Relaxed structures: amorphous Nb0.7Ti0.3O2.35 on GaN

The learned potential PET-MAD made the insulator by melting and quenching. DFT then relaxed each cell, the stacks only partly.

A periodic stack with two interfaces, and hydrogen caps where the channel is cut (Ga120H18N120Nb22O82Ti9), relaxed in r2SCAN:
371
Lattice="9.5674 5.5237 0 -9.5674 5.5237 0 0 0 48.4677" pbc="T T T"
Ga 1.558 2.769 0.017
Ga 6.369 5.483 0.018
Ga 1.627 8.299 -0.002
Ga 3.191 5.521 0.086
Ga 9.563 5.525 0.061
Ga 0.025 5.515 0.165
N 3.177 1.838 0.596
N -0.049 1.853 0.618
N -7.927 4.635 0.626
N -4.723 4.607 0.603
N 4.775 4.568 0.647
N 6.359 7.323 0.634
N -3.144 7.378 0.624
N -1.598 10.085 0.625
N -1.58 4.6 0.696
N 1.615 4.585 0.722
N 0.056 7.378 0.681
N 3.193 7.366 0.66
Ga -0.011 1.848 2.583
Ga -7.96 4.608 2.581
Ga -4.773 4.605 2.564
Ga -1.601 4.602 2.617
Ga 1.599 4.599 2.633
Ga 4.783 4.595 2.596
Ga -6.38 7.362 2.569
Ga -3.178 7.368 2.572
Ga 0.007 7.375 2.609
Ga 3.187 7.369 2.598
Ga 6.373 7.36 2.583
Ga -1.599 10.114 2.581
N 0 0 3.237
N -4.784 2.762 3.237
N -1.595 2.762 3.237
N 1.595 2.762 3.237
N 4.784 2.762 3.237
N -6.378 5.524 3.237
N -3.189 5.524 3.237
N 0 5.524 3.237
N 3.189 5.524 3.237
N 6.378 5.524 3.237
N -1.595 8.286 3.237
N 1.595 8.286 3.237
Ga 0 0 5.194
Ga -4.784 2.762 5.194
Ga -1.595 2.762 5.194
Ga 1.595 2.762 5.194
Ga 4.784 2.762 5.194
Ga -6.378 5.524 5.194
Ga -3.189 5.524 5.194
Ga 0 5.524 5.194
Ga 3.189 5.524 5.194
Ga 6.378 5.524 5.194
Ga -1.595 8.286 5.194
Ga 1.595 8.286 5.194
N -3.189 1.841 5.835
N 0 1.841 5.835
N 3.189 1.841 5.835
N -7.973 4.603 5.835
N -4.784 4.603 5.835
N -1.595 4.603 5.835
N 1.595 4.603 5.835
N 4.784 4.603 5.835
N 7.973 4.603 5.835
N -3.189 7.365 5.835
N 0 7.365 5.835
N 3.189 7.365 5.835
Ga -3.189 1.841 7.792
Ga 0 1.841 7.792
Ga 3.189 1.841 7.792
Ga -7.973 4.603 7.792
Ga -4.784 4.603 7.792
Ga -1.595 4.603 7.792
Ga 1.595 4.603 7.792
Ga 4.784 4.603 7.792
Ga 7.973 4.603 7.792
Ga -3.189 7.365 7.792
Ga 0 7.365 7.792
Ga 3.189 7.365 7.792
N 0 0 8.432
N -4.784 2.762 8.432
N -1.595 2.762 8.432
N 1.595 2.762 8.432
N 4.784 2.762 8.432
N -6.378 5.524 8.432
N -3.189 5.524 8.432
N 0 5.524 8.432
N 3.189 5.524 8.432
N 6.378 5.524 8.432
N -1.595 8.286 8.432
N 1.595 8.286 8.432
Ga 0 0 10.389
Ga -4.784 2.762 10.389
Ga -1.595 2.762 10.389
Ga 1.595 2.762 10.389
Ga 4.784 2.762 10.389
Ga -6.378 5.524 10.389
Ga -3.189 5.524 10.389
Ga 0 5.524 10.389
Ga 3.189 5.524 10.389
Ga 6.378 5.524 10.389
Ga -1.595 8.286 10.389
Ga 1.595 8.286 10.389
N -3.189 1.841 11.029
N 0 1.841 11.029
N 3.189 1.841 11.029
N -7.973 4.603 11.029
N -4.784 4.603 11.029
N -1.595 4.603 11.029
N 1.595 4.603 11.029
N 4.784 4.603 11.029
N 7.973 4.603 11.029
N -3.189 7.365 11.029
N 0 7.365 11.029
N 3.189 7.365 11.029
H -3.189 1.841 12.049
H 0 1.841 12.049
H 3.189 1.841 12.049
H -7.973 4.603 12.049
H -1.595 4.603 12.049
H 4.784 4.603 12.049
H -3.189 7.365 12.049
H 0 7.365 12.049
H 3.189 7.365 12.049
H -3.189 1.841 16.009
H 0 1.841 16.009
H 3.189 1.841 16.009
H -7.973 4.603 16.009
H -1.595 4.603 16.009
H 4.784 4.603 16.009
H -3.189 7.365 16.009
H 0 7.365 16.009
H 3.189 7.365 16.009
N -3.189 1.841 17.029
N 0 1.841 17.029
N 3.189 1.841 17.029
N -7.973 4.603 17.029
N -4.784 4.603 17.029
N -1.595 4.603 17.029
N 1.595 4.603 17.029
N 4.784 4.603 17.029
N 7.973 4.603 17.029
N -3.189 7.365 17.029
N 0 7.365 17.029
N 3.189 7.365 17.029
Ga 0 0 17.669
Ga -4.784 2.762 17.669
Ga -1.595 2.762 17.669
Ga 1.595 2.762 17.669
Ga 4.784 2.762 17.669
Ga -6.378 5.524 17.669
Ga -3.189 5.524 17.669
Ga 0 5.524 17.669
Ga 3.189 5.524 17.669
Ga 6.378 5.524 17.669
Ga -1.595 8.286 17.669
Ga 1.595 8.286 17.669
N 0 0 19.626
N -4.784 2.762 19.626
N -1.595 2.762 19.626
N 1.595 2.762 19.626
N 4.784 2.762 19.626
N -6.378 5.524 19.626
N -3.189 5.524 19.626
N 0 5.524 19.626
N 3.189 5.524 19.626
N 6.378 5.524 19.626
N -1.595 8.286 19.626
N 1.595 8.286 19.626
Ga -3.189 1.841 20.266
Ga 0 1.841 20.266
Ga 3.189 1.841 20.266
Ga -7.973 4.603 20.266
Ga -4.784 4.603 20.266
Ga -1.595 4.603 20.266
Ga 1.595 4.603 20.266
Ga 4.784 4.603 20.266
Ga 7.973 4.603 20.266
Ga -3.189 7.365 20.266
Ga 0 7.365 20.266
Ga 3.189 7.365 20.266
N -3.189 1.841 22.223
N 0 1.841 22.223
N 3.189 1.841 22.223
N -7.973 4.603 22.223
N -4.784 4.603 22.223
N -1.595 4.603 22.223
N 1.595 4.603 22.223
N 4.784 4.603 22.223
N 7.973 4.603 22.223
N -3.189 7.365 22.223
N 0 7.365 22.223
N 3.189 7.365 22.223
Ga 0 0 22.863
Ga -4.784 2.762 22.863
Ga -1.595 2.762 22.863
Ga 1.595 2.762 22.863
Ga 4.784 2.762 22.863
Ga -6.378 5.524 22.863
Ga -3.189 5.524 22.863
Ga 0 5.524 22.863
Ga 3.189 5.524 22.863
Ga 6.378 5.524 22.863
Ga -1.595 8.286 22.863
Ga 1.595 8.286 22.863
N 0 0 24.82
N -4.784 2.762 24.82
N -1.595 2.762 24.82
N 1.595 2.762 24.82
N 4.784 2.762 24.82
N -6.378 5.524 24.82
N -3.189 5.524 24.82
N 0 5.524 24.82
N 3.189 5.524 24.82
N 6.378 5.524 24.82
N -1.595 8.286 24.82
N 1.595 8.286 24.82
Ga -0.006 1.844 25.465
Ga 3.181 1.842 25.45
Ga -3.188 1.856 25.463
Ga -4.779 4.617 25.471
Ga -1.603 4.604 25.498
Ga 1.592 4.601 25.465
Ga 4.777 4.602 25.467
Ga -3.185 7.362 25.455
Ga 0.004 7.365 25.461
Ga 3.187 7.368 25.451
Ga -1.582 10.118 25.456
Ga 1.586 10.124 25.459
N -3.205 1.877 27.426
N -0.027 1.855 27.397
N 3.158 1.851 27.392
N 1.591 4.6 27.417
N -4.784 4.657 27.427
N -3.187 7.377 27.379
N 0.016 7.356 27.398
N 3.19 7.376 27.379
N -1.576 10.105 27.4
N 1.564 10.121 27.401
N -1.623 4.612 27.48
N 4.769 4.607 27.459
Ga 6.394 5.527 27.94
Ga -4.811 2.797 28.01
Ga 1.572 2.761 28.044
Ga -6.417 5.536 27.999
Ga 0.002 5.53 28.035
Ga 3.169 5.551 28.049
Ga -4.789 8.26 27.996
Ga -1.588 8.265 28.047
Ga 1.593 8.284 28.046
Ga -0.008 0.014 28.06
Ga -1.601 2.764 28.111
Ga -3.208 5.579 28.14
O 6.791 5.68 29.724
O -5.079 3.098 29.811
O -6.709 5.487 29.837
O -4.823 7.898 29.79
O -1.517 7.933 29.836
O -0.019 0.266 29.898
O 1.454 2.677 29.896
O 0.023 5.498 29.91
O 2.928 5.761 29.867
O 1.699 8.211 29.889
O -1.468 2.65 29.994
O -3.159 5.81 29.996
Nb 7.919 6.378 30.941
Ti -1.619 6.536 30.948
Ti 1.657 1.108 31.006
Nb -6.207 3.852 31.045
Nb 1.799 6.573 31.091
Nb 0.04 3.789 31.252
Nb -4.575 6.954 31.328
O -7.95 4.72 31.917
O -1.324 4.688 31.943
O -5.044 5.017 31.857
O -6.468 7.181 31.912
O 0.072 7.413 31.937
O 0.096 1.951 31.951
O 1.424 4.859 32.007
O -1.174 10.283 32.012
O 2.94 7.715 32.072
O 5.197 3.471 32.169
O 6.337 6.39 32.195
O -2.893 7.011 32.189
Ti 0.182 9.229 32.447
Nb 5.512 4.952 33.108
O 3.807 5.175 33.959
O 0.076 9.472 34.279
O 6.784 4.641 34.431
O -1.149 1.477 34.759
O 1.64 2.979 34.767
O 1.133 5.936 35.09
Nb 2.408 4.688 35.209
Nb 8.522 5.12 35.212
O -1.044 4.032 35.511
Nb 0.097 2.474 35.849
O 0.544 0.579 36.32
Ti -0.289 5.347 36.48
O 3.666 4.931 36.66
O -0.762 7.183 36.813
O -1.543 10.017 36.827
O 1.112 4.172 36.899
O -0.487 2.221 37.765
O 0.776 9.578 37.88
O -1.161 4.846 38.081
Nb -0.786 8.502 38.109
Nb 0.387 0.342 38.432
Nb 3.691 4.836 38.545
O -2.455 8.607 39.012
O 3.134 3.139 39.064
O 5.335 5.177 39.163
O -7.419 5.914 39.228
O 2.48 6.05 39.248
Nb -0.791 3.55 39.345
O 8.63 5.217 39.448
O 0.01 7.523 39.535
O 0.505 2.145 39.99
O -2.388 3.063 40.073
Ti 2.29 1.936 40.167
Ti 1.039 6.341 40.385
O 0.137 4.741 40.495
Nb 6.685 4.186 40.554
O 5.235 3.339 41.246
Ti -3.258 2.154 41.495
O 6.776 5.907 41.463
O 4.455 7.664 41.476
O 2.88 2.125 41.846
O -1.713 8.79 41.757
O 1.664 7.014 41.895
O 3.437 4.981 42.279
Nb 3.399 6.849 42.765
O -2.869 3.017 42.925
Nb 4.008 3.23 42.952
Ti -1.979 8.539 43.536
O 5.821 3.831 43.771
O -5.116 7.098 43.933
O 4.835 6.276 44.067
O 3.073 8.096 44.113
O -0.274 7.953 44.211
O 2.872 3.695 44.41
O -2.578 6.982 44.411
O 0.863 5.766 44.536
O -1.476 10.092 44.477
O -1.4 4.619 44.594
O -7.859 4.702 44.653
O -2.223 1.54 44.806
O -4.395 4.428 44.82
Nb 6.334 5.531 44.874
Nb -2.725 3.438 44.974
Nb -0.835 6.4 45.351
Nb -4.425 6.447 45.544
Nb 0.283 9.573 45.491
Ti -6.207 3.669 45.569
Nb 1.771 4.545 45.704
O -5.921 5.474 46.548
O -2.828 5.859 46.601
O -4.712 7.908 46.633
O -1.011 8.026 46.605
O 1.709 8.641 46.621
O 1.296 3.029 46.681
O 6.111 5.265 46.666
O 2.983 5.447 46.714
O 4.391 8.228 46.651
O -0.109 10.889 46.717
O -2.301 3.162 46.771
O 0.077 5.466 46.805
Ga -6.319 5.53 48.405
Ga -3.106 5.531 48.432
Ga -1.525 8.243 48.402
Ga 4.79 8.268 48.445
Ga -1.649 2.786 48.45
Ga -4.764 8.264 48.458
